Relaxed structures: Fm-3m Ir(111) on P21/c MoO2(10-1)

4 cells of Ir(111) on 1 of MoO2(10-1), with [1-21] along [010]; the film is strained by +3.6% and +2.7% in the plane and −1.4% along its normal. The learned potential PET-MAD placed the film on the substrate, for up to three pairs of terminations. DFT then relaxed up to 6 Å on each side of the interface, with the rest of the substrate held and the rest of the film rigid, and the same atoms of each slab alone.

The interface (Ir24Mo10O20), relaxed in r2SCAN+rVV10:
54
Lattice="4.8651 0 0 0 5.5687 0 0 0 38.4" pbc="T T F"
O 2.502 3.88 7.016
O 3.004 1.195 7.314
Mo 2.446 5.237 8.335
Mo 2.501 2.646 8.481
O 1.345 1.166 9.207
O 1.301 3.983 9.37
O 3.786 5.324 9.632
O 3.866 2.633 9.757
Mo 0.01 1.041 10.742
Mo 4.824 4.136 10.863
O 0.969 2.561 11.721
O 1.082 5.424 11.881
O 3.488 1.197 12.06
O 3.401 4.048 12.218
Mo 2.395 2.472 13.121
Mo 2.471 0.005 13.284
O 1.414 3.994 14.107
O 1.3 1.282 14.238
O 3.749 2.639 14.545
O 3.864 5.484 14.674
Mo 0.07 3.926 15.549
Mo 4.845 1.434 15.708
O 1.03 5.445 16.424
O 1.243 2.688 16.519
O 3.605 4.069 17.091
O 3.504 1.342 17.154
Mo 2.498 5.393 18.127
Mo 2.528 2.831 18.21
O 1.214 1.306 18.606
O 1.054 4.096 18.611
Ir 3.371 2.596 20.443
Ir 3.344 5.412 20.369
Ir 0.877 1.248 20.579
Ir 0.852 4.036 20.6
Ir 2.519 1.221 22.7
Ir 0.102 2.629 22.709
Ir 2.534 4.016 22.673
Ir 0.088 5.423 22.702
Ir 4.141 1.233 24.872
Ir 1.723 2.623 24.874
Ir 4.142 4.015 24.875
Ir 1.723 5.4 24.871
Ir 0.895 1.233 27.058
Ir 3.327 2.625 27.058
Ir 0.895 4.017 27.058
Ir 3.327 5.41 27.058
Ir 2.515 1.233 29.233
Ir 0.082 2.625 29.233
Ir 2.515 4.017 29.233
Ir 0.082 5.409 29.233
Ir 4.13 1.231 31.347
Ir 1.697 2.623 31.347
Ir 4.13 4.015 31.347
Ir 1.697 5.407 31.347

The strained slab of Fm-3m Ir(111) alone (Ir24), relaxed in r2SCAN+rVV10:
24
Lattice="4.8651 0 0 0 5.5687 0 0 0 24" pbc="T T F"
Ir 0.939 1.242 6.628
Ir 3.372 2.634 6.628
Ir 0.939 4.026 6.628
Ir 3.372 5.418 6.628
Ir 2.543 1.242 8.746
Ir 0.111 2.634 8.746
Ir 2.543 4.026 8.746
Ir 0.111 5.418 8.746
Ir 4.168 1.241 10.912
Ir 1.735 2.634 10.912
Ir 4.168 4.026 10.912
Ir 1.735 5.418 10.912
Ir 0.916 1.242 13.105
Ir 3.348 2.634 13.105
Ir 0.916 4.026 13.105
Ir 3.348 5.418 13.105
Ir 2.536 1.242 15.28
Ir 0.103 2.634 15.28
Ir 2.536 4.026 15.28
Ir 0.103 5.418 15.28
Ir 4.151 1.24 17.394
Ir 1.718 2.632 17.394
Ir 4.151 4.024 17.394
Ir 1.718 5.416 17.394
